Relaxed structures from a DFT study of P on Ga's site at the As core of the 90° Shockley partial in GaAs (F-43m)

They can include metastable forms and reference structures, such as a clean host or a free molecule. Learned potentials proposed many of the starting structures, and made any amorphous part.

The defect in the dipole's cell (As288Ga287P, charge -2), relaxed in r2SCAN:
576
Lattice="19.6274 -19.6999 0.0151 21.968 19.6999 -0.0305 0 0 16.0337" pbc="T T T"
Ga 22.736 -15.999 0.047
As 15.68 -13.537 0.047
As 22.628 -13.542 0.028
Ga 18 -12.715 0.04
Ga 24.908 -12.684 0.008
As 10.987 -10.284 0.05
As 17.967 -10.254 0.025
Ga 13.312 -9.431 0.023
Ga 20.286 -9.436 0.013
As 20.316 -6.977 0.004
Ga 8.597 -6.124 0.036
Ga 15.697 -6.144 0.01
As 8.506 -3.666 0.04
As 15.824 -3.686 -0.003
As 36.181 -3.731 0.021
As 35.453 2.797 0.034
As 7.639 2.876 0
Ga 30.613 3.589 0.016
Ga 37.748 3.703 0.041
As 30.61 6.082 0.011
As 16.713 6.199 -0.013
As 23.585 6.164 -0.017
Ga 32.956 6.91 0.036
Ga 19.004 7.01 -0.015
Ga 25.92 6.969 -0.013
As 25.949 9.432 -0.001
As 19.017 9.458 -0.007
Ga 14.43 10.223 -0.006
Ga 21.318 10.276 -0.001
Ga 28.276 10.253 0.011
As 14.395 12.655 0.018
As 21.275 12.73 0.015
As 28.247 12.719 0.009
Ga 16.662 13.526 -0.002
Ga 23.581 13.542 0.012
As 23.476 15.996 0.028
Ga 18.819 16.815 0.028
As 20.451 -16.828 0.065
Ga 31.792 -3.052 0.072
Ga 3.814 -2.872 0.056
As 3.481 -0.419 0.143
As 38.154 -0.431 0.086
Ga 35.79 0.322 0.081
Ga 1.15 0.415 0.121
Ga 7.919 0.395 0.081
Ga 13.889 0.624 0.269
As 32.289 -0.694 0.409
Ga 11.65 0.612 1.312
As 12.24 -3.573 1.865
Ga 28.446 -2.94 1.943
As 28.694 -0.483 1.855
As 34.331 -0.447 1.919
Ga 24.324 0.422 1.898
As 10.978 2.934 1.901
Ga 8.709 7.011 1.943
As 19.174 -13.536 2.042
As 26.052 -13.508 1.996
Ga 21.479 -12.718 2.029
As 14.463 -10.284 2.036
As 21.436 -10.263 2.015
As 28.305 -10.261 1.975
Ga 30.615 -9.504 1.977
Ga 9.822 -9.405 2.046
Ga 16.794 -9.445 2.032
Ga 23.737 -9.436 2.004
As 30.596 -7.084 1.968
As 16.832 -6.973 2.027
As 23.756 -6.985 1.992
As 9.83 -6.909 2.035
Ga 19.168 -6.155 2.01
Ga 26.061 -6.178 1.975
Ga 12.177 -6.057 1.959
As 19.295 -3.693 2.006
As 26.141 -3.725 1.958
Ga 21.632 -2.857 1.978
Ga 14.681 -2.809 1.982
Ga 35.007 -2.83 1.984
As 21.963 -0.408 1.963
Ga 17.498 0.418 2.02
As 4.252 2.869 2.035
As 17.719 2.877 1.991
As 24.639 2.87 1.959
Ga 34.168 3.436 2.041
Ga 20.022 3.71 1.988
Ga 27.021 3.651 1.958
Ga 6.503 3.752 1.98
Ga 13.22 3.827 1.964
As 34.119 5.988 2.047
As 27.094 6.127 1.981
As 13.276 6.244 1.988
As 20.127 6.168 1.991
Ga 29.444 6.934 2.017
Ga 15.579 7 1.992
Ga 22.44 6.991 1.991
As 15.58 9.434 1.998
As 22.471 9.45 2.002
As 29.465 9.423 2.012
Ga 17.864 10.271 1.998
Ga 24.789 10.268 2.005
As 17.816 12.72 2.003
As 24.762 12.729 2.017
Ga 20.102 13.548 2.019
Ga 27.081 13.562 2.021
As 19.986 16.006 2.035
Ga 22.275 16.819 2.029
As 16.999 -16.813 2.063
Ga 19.303 -15.988 2.063
Ga 14.466 -12.776 2.054
Ga 32.88 -6.283 2.054
As 32.824 -3.868 2.104
As 5.031 -3.676 2.062
Ga 7.351 -2.798 2.09
As 15.211 -0.399 2.058
Ga 4.678 0.421 2.117
Ga 39.25 0.435 2.067
As 31.7 2.713 2.064
As 21.95 19.277 2.069
As 7.056 -0.342 2.233
Ga 30.985 0.317 2.174
As 11.759 -0.362 3.641
As 29.444 -3.922 3.933
Ga 11.193 -2.752 3.926
As 25.331 -0.427 3.943
Ga 27.642 0.375 3.865
Ga 9.868 3.803 3.932
As 9.855 6.234 3.938
As 22.624 -13.546 4.034
Ga 17.999 -12.734 4.046
Ga 24.914 -12.723 4.015
As 10.985 -10.284 4.043
As 17.965 -10.272 4.031
As 24.864 -10.278 4.005
Ga 27.159 -9.478 3.984
Ga 13.303 -9.4 4.026
Ga 20.283 -9.447 4.019
As 20.315 -6.989 4.008
As 27.149 -7.048 3.979
As 13.321 -6.908 3.998
Ga 29.459 -6.331 3.97
Ga 22.628 -6.157 3.994
Ga 15.675 -6.113 4.029
Ga 8.676 -6.012 4.046
As 22.74 -3.701 3.98
As 36.17 -3.684 3.986
As 15.773 -3.645 4.032
Ga 25.054 -2.879 3.959
Ga 18.154 -2.847 4.009
P 35.904 0.328 4.049
Ga 14.058 0.399 4.045
Ga 20.865 0.425 4.002
As 28.151 2.809 3.984
As 14.291 2.875 3.952
As 21.156 2.877 3.985
As 7.586 2.996 4.008
Ga 16.585 3.695 3.99
Ga 23.494 3.701 3.973
As 30.598 6.087 4.041
As 16.684 6.151 3.996
As 23.6 6.164 3.987
Ga 32.95 6.913 4.023
Ga 12.144 7.026 3.99
Ga 18.98 6.984 3.995
Ga 25.935 6.979 3.986
As 12.133 9.45 3.985
As 19.003 9.44 4.001
As 25.973 9.451 4.001
Ga 14.441 10.22 4.007
Ga 21.305 10.264 4.005
Ga 28.306 10.29 4.012
As 14.414 12.645 4.026
As 21.263 12.72 4.018
As 28.31 12.776 4.016
Ga 23.568 13.534 4.018
Ga 16.666 13.554 3.998
As 23.455 15.989 4.029
Ga 18.808 16.829 4.043
As 20.45 -16.822 4.072
Ga 22.742 -15.997 4.056
As 15.677 -13.573 4.058
As 8.705 -3.503 4.054
Ga 31.672 -3.06 4.105
Ga 3.785 -2.88 4.053
As 3.453 -0.423 4.061
As 18.516 -0.402 4.064
Ga 1.132 0.423 4.068
As 35.508 2.722 4.093
Ga 30.575 3.598 4.051
Ga 37.814 3.665 4.054
As 38.21 -0.356 4.166
Ga 8.088 0.608 4.314
As 31.164 -0.649 4.464
Ga 10.324 0.602 5.343
As 28.906 -0.636 5.682
Ga 28.417 -3.029 5.919
As 10.953 2.927 5.914
As 26.051 -13.505 6.033
Ga 21.478 -12.719 6.041
As 21.431 -10.265 6.026
As 28.312 -10.259 5.987
As 14.484 -10.248 6.028
Ga 30.615 -9.471 6.003
Ga 9.823 -9.412 6.046
Ga 16.812 -9.431 6.033
Ga 23.732 -9.442 6.007
As 16.848 -6.969 6.018
As 23.747 -6.993 5.999
As 30.603 -7.047 5.997
As 9.83 -6.915 6.047
Ga 32.9 -6.255 6.036
Ga 19.179 -6.154 6.012
Ga 26.053 -6.2 5.984
Ga 12.173 -6.059 6.022
As 26.112 -3.754 5.965
As 5.004 -3.705 6.044
As 19.305 -3.697 6
As 12.228 -3.569 6.017
Ga 21.641 -2.863 5.99
Ga 35.067 -2.871 6.009
Ga 7.31 -2.817 6.037
As 21.972 -0.416 5.997
As 34.813 -0.374 6.016
Ga 24.292 0.431 5.968
As 4.245 2.874 6.048
As 17.698 2.872 5.999
As 24.625 2.878 5.983
Ga 13.241 3.724 5.966
Ga 20.016 3.697 5.988
Ga 26.992 3.684 5.969
Ga 6.508 3.755 6.037
As 27.084 6.15 5.997
As 34.169 6.113 6.026
As 13.264 6.172 5.979
As 20.124 6.159 5.995
Ga 8.716 7.005 5.959
Ga 15.559 6.981 6
Ga 22.439 6.981 5.992
Ga 29.432 6.954 6.031
As 15.572 9.423 6.013
As 22.468 9.44 6.004
As 29.461 9.436 6.023
Ga 17.856 10.274 6
Ga 24.786 10.254 6.006
As 17.809 12.729 6.006
As 24.752 12.714 6.016
Ga 27.068 13.541 6.014
Ga 20.102 13.55 6.019
As 19.993 16.009 6.039
Ga 22.285 16.826 6.038
As 17 -16.806 6.12
Ga 19.303 -15.986 6.084
As 19.173 -13.534 6.058
Ga 14.512 -12.72 6.058
As 32.854 -3.832 6.066
Ga 14.637 -2.78 6.059
As 6.765 -0.405 6.115
Ga 4.487 0.411 6.093
Ga 17.323 0.426 6.062
As 31.892 2.853 6.061
Ga 34.251 3.634 6.1
As 22.036 19.29 6.071
As 14.93 -0.328 6.197
Ga 32.377 0.45 6.223
Ga 39.341 0.456 6.173
As 10.207 -0.39 7.65
Ga 27.907 0.387 7.817
Ga 10.815 -2.779 7.927
As 25.496 -0.424 7.898
As 28.197 2.837 7.943
Ga 9.881 3.775 7.932
As 22.629 -13.543 8.045
Ga 24.908 -12.686 8.025
As 17.969 -10.25 8.044
As 24.869 -10.247 8.013
Ga 27.17 -9.454 7.991
Ga 13.314 -9.426 8.036
Ga 20.287 -9.434 8.032
As 13.352 -6.95 8.005
As 20.318 -6.975 8.022
As 27.17 -7.019 7.989
Ga 22.635 -6.151 8.007
Ga 29.47 -6.242 7.995
Ga 15.698 -6.142 8.025
As 29.486 -3.819 7.956
As 15.825 -3.685 8.014
As 22.754 -3.691 7.996
As 36.182 -3.702 8.038
Ga 18.183 -2.865 8.01
Ga 25.078 -2.864 7.973
As 18.529 -0.42 8.007
Ga 20.85 0.427 7.985
As 7.64 2.878 8.017
As 21.143 2.878 7.996
As 14.366 3.006 8.003
Ga 23.48 3.707 7.987
Ga 16.646 3.763 8.004
As 30.61 6.092 8.03
As 9.848 6.209 7.958
As 16.713 6.199 8.005
As 23.586 6.164 8.001
Ga 32.955 6.923 8.041
Ga 12.145 6.993 7.98
Ga 19.004 7.015 7.998
Ga 25.921 6.969 8.006
As 12.137 9.422 7.981
As 25.949 9.433 8.016
As 19.016 9.465 8.003
Ga 14.429 10.239 8.015
Ga 21.318 10.277 8.008
Ga 28.277 10.252 8.03
As 14.392 12.676 8.041
As 21.275 12.731 8.02
As 28.248 12.718 8.026
Ga 16.659 13.55 8.011
Ga 23.582 13.542 8.024
As 23.478 15.996 8.035
As 20.454 -16.827 8.089
Ga 22.738 -15.998 8.066
As 15.684 -13.53 8.074
Ga 18.004 -12.711 8.063
As 10.987 -10.276 8.054
Ga 8.597 -6.124 8.051
As 8.506 -3.666 8.056
Ga 31.748 -2.99 8.059
Ga 3.816 -2.872 8.065
As 3.496 -0.418 8.146
As 38.184 -0.421 8.113
Ga 1.171 0.417 8.123
Ga 7.919 0.395 8.097
As 35.454 2.818 8.093
Ga 30.607 3.602 8.056
Ga 37.754 3.711 8.084
Ga 18.826 16.824 8.05
Ga 35.825 0.352 8.183
As 32.286 -0.683 8.305
Ga 13.888 0.624 8.285
Ga 11.649 0.613 9.327
As 12.239 -3.573 9.881
As 28.77 -0.486 9.889
Ga 24.334 0.421 9.918
As 10.978 2.935 9.918
As 26.054 -13.506 10.013
Ga 21.479 -12.717 10.047
As 21.438 -10.261 10.033
As 28.311 -10.255 9.992
Ga 30.622 -9.492 9.996
Ga 16.799 -9.433 10.05
Ga 23.739 -9.434 10.021
As 30.61 -7.071 9.986
As 16.836 -6.964 10.044
As 23.759 -6.983 10.01
As 9.83 -6.908 10.05
Ga 26.065 -6.176 9.992
Ga 12.177 -6.056 9.975
Ga 19.172 -6.15 10.027
As 19.298 -3.689 10.024
As 26.151 -3.723 9.979
Ga 21.635 -2.854 9.997
Ga 28.46 -2.936 9.96
Ga 14.68 -2.809 9.998
As 21.969 -0.406 9.982
Ga 17.496 0.418 10.036
As 17.719 2.877 10.008
As 24.643 2.871 9.978
Ga 20.021 3.713 10.003
Ga 27.027 3.652 9.979
Ga 6.503 3.754 9.998
Ga 13.219 3.828 9.981
As 27.097 6.128 10
As 13.276 6.246 10.005
As 20.126 6.172 10.004
Ga 29.449 6.931 10.044
Ga 8.711 7.016 9.96
Ga 15.577 7.003 10.008
Ga 22.439 6.995 10.006
As 15.58 9.438 10.013
As 29.466 9.422 10.033
As 22.47 9.453 10.016
Ga 17.864 10.276 10.009
Ga 24.788 10.271 10.021
As 17.817 12.722 10.012
As 24.759 12.732 10.032
Ga 20.108 13.539 10.027
Ga 27.08 13.563 10.037
As 20.001 15.986 10.041
Ga 22.282 16.817 10.039
As 16.991 -16.823 10.102
Ga 19.288 -15.99 10.086
As 19.177 -13.535 10.062
Ga 14.471 -12.749 10.076
As 14.467 -10.264 10.051
Ga 9.822 -9.404 10.06
Ga 32.882 -6.216 10.071
As 32.849 -3.792 10.094
As 5.028 -3.676 10.077
Ga 7.349 -2.799 10.107
Ga 35.085 -2.813 10.062
As 15.208 -0.398 10.074
Ga 4.674 0.421 10.135
Ga 39.308 0.418 10.101
As 31.737 2.729 10.08
As 4.253 2.869 10.054
Ga 34.183 3.536 10.093
As 34.113 6.052 10.05
As 21.996 19.275 10.062
As 34.655 -0.427 10.158
As 7.054 -0.343 10.249
Ga 31.101 0.31 10.16
As 11.756 -0.362 11.657
As 29.465 -3.917 11.948
Ga 11.191 -2.753 11.943
Ga 27.665 0.376 11.866
Ga 9.868 3.802 11.949
Ga 24.914 -12.723 12.032
As 17.974 -10.255 12.048
As 24.866 -10.277 12.022
Ga 27.161 -9.476 12
Ga 13.303 -9.392 12.044
Ga 20.29 -9.438 12.036
As 20.321 -6.981 12.026
As 27.154 -7.045 11.995
As 13.321 -6.902 12.016
Ga 29.464 -6.325 11.984
Ga 22.633 -6.152 12.011
Ga 15.676 -6.109 12.046
As 22.746 -3.697 11.998
As 36.22 -3.731 12.035
As 15.772 -3.642 12.049
Ga 25.062 -2.877 11.977
Ga 18.153 -2.845 12.026
As 25.349 -0.426 11.958
Ga 20.861 0.428 12.014
Ga 35.966 0.372 11.998
As 28.162 2.808 12
As 14.29 2.874 11.968
As 21.155 2.881 12
As 7.586 2.995 12.025
Ga 16.584 3.695 12.006
Ga 23.493 3.705 11.987
As 9.854 6.233 11.955
As 16.683 6.151 12.01
As 23.599 6.169 12.003
Ga 32.946 6.932 12.046
Ga 12.143 7.026 12.007
Ga 18.979 6.985 12.009
Ga 25.936 6.982 12.003
As 12.133 9.45 12.003
As 19.002 9.44 12.014
As 25.972 9.454 12.018
Ga 14.436 10.228 12.019
Ga 21.304 10.263 12.022
Ga 28.306 10.292 12.031
As 14.414 12.654 12.032
As 21.263 12.716 12.034
As 28.307 12.778 12.034
Ga 16.679 13.532 12.027
Ga 23.566 13.535 12.035
As 23.453 15.989 12.047
As 20.445 -16.828 12.09
Ga 22.735 -16 12.074
As 15.694 -13.535 12.073
As 22.624 -13.548 12.051
Ga 18.007 -12.713 12.063
As 10.983 -10.271 12.062
Ga 8.675 -6.015 12.064
As 8.702 -3.504 12.072
Ga 31.695 -3.047 12.117
Ga 3.783 -2.88 12.071
As 3.454 -0.424 12.082
As 18.514 -0.401 12.079
As 38.285 -0.427 12.131
Ga 1.13 0.414 12.092
Ga 14.055 0.399 12.062
As 35.467 2.825 12.086
Ga 30.598 3.567 12.079
Ga 37.759 3.705 12.065
As 30.607 6.069 12.065
Ga 18.856 16.818 12.057
Ga 8.081 0.606 12.334
As 31.229 -0.639 12.523
Ga 10.319 0.6 13.361
As 28.929 -0.62 13.694
Ga 28.433 -3.01 13.924
As 10.952 2.924 13.93
As 26.05 -13.507 14.05
As 21.432 -10.266 14.043
As 28.309 -10.261 14.004
As 14.484 -10.239 14.046
Ga 30.611 -9.475 14.021
Ga 16.813 -9.426 14.049
Ga 23.733 -9.441 14.023
As 30.6 -7.052 14.013
As 16.848 -6.965 14.035
As 23.751 -6.991 14.015
Ga 32.898 -6.27 14.048
Ga 19.18 -6.151 14.029
Ga 26.058 -6.195 13.999
Ga 12.173 -6.059 14.041
As 19.305 -3.695 14.016
As 26.127 -3.748 13.981
As 12.227 -3.569 14.035
Ga 21.64 -2.862 14.004
Ga 35.076 -2.898 14.031
As 21.967 -0.414 14.007
As 34.868 -0.44 14.005
Ga 24.285 0.435 13.969
As 17.698 2.873 14.015
As 24.625 2.881 13.996
Ga 13.24 3.721 13.983
Ga 20.015 3.699 14.003
Ga 26.993 3.686 13.977
As 13.263 6.169 13.995
As 20.122 6.161 14.011
As 27.085 6.151 14.013
Ga 8.714 7.003 13.976
Ga 15.558 6.978 14.013
Ga 22.437 6.983 14.009
Ga 29.437 6.95 14.044
As 15.571 9.42 14.023
As 22.466 9.442 14.023
As 29.461 9.434 14.04
Ga 17.86 10.259 14.022
Ga 24.784 10.256 14.024
As 17.819 12.706 14.032
As 24.749 12.715 14.035
Ga 20.108 13.538 14.045
Ga 27.066 13.542 14.032
As 16.978 -16.823 14.11
Ga 19.28 -15.996 14.094
As 19.17 -13.539 14.071
Ga 14.509 -12.709 14.068
Ga 21.475 -12.722 14.057
Ga 9.823 -9.414 14.07
As 9.83 -6.917 14.068
As 32.863 -3.852 14.08
As 5 -3.703 14.065
Ga 7.307 -2.818 14.056
Ga 14.636 -2.779 14.077
As 6.759 -0.406 14.139
Ga 4.477 0.408 14.119
Ga 17.321 0.426 14.078
Ga 39.325 0.425 14.14
As 31.925 2.798 14.091
As 4.243 2.872 14.065
Ga 34.256 3.673 14.071
Ga 6.506 3.752 14.054
As 34.16 6.14 14.055
As 20.004 15.988 14.065
Ga 22.287 16.824 14.064
As 22.035 19.286 14.105
As 14.929 -0.328 14.213
Ga 32.565 0.393 14.258
As 10.207 -0.391 15.668
Ga 27.872 0.396 15.806
Ga 10.816 -2.779 15.945
As 25.472 -0.422 15.903
Ga 9.881 3.773 15.949
As 24.872 -10.244 16.03
Ga 27.174 -9.448 16.008
As 13.351 -6.953 16.025
As 27.178 -7.009 16.006
Ga 22.634 -6.152 16.022
Ga 29.479 -6.227 16.009
As 29.5 -3.791 15.972
As 22.752 -3.693 16.009
Ga 18.182 -2.866 16.026
Ga 25.074 -2.864 15.982
As 18.528 -0.42 16.023
Ga 20.849 0.428 15.998
As 28.194 2.838 15.954
As 21.142 2.879 16.011
As 14.366 3.005 16.02
Ga 23.479 3.707 16.001
Ga 16.646 3.763 16.021
As 9.847 6.206 15.975
Ga 12.144 6.988 15.996
As 12.134 9.416 15.997
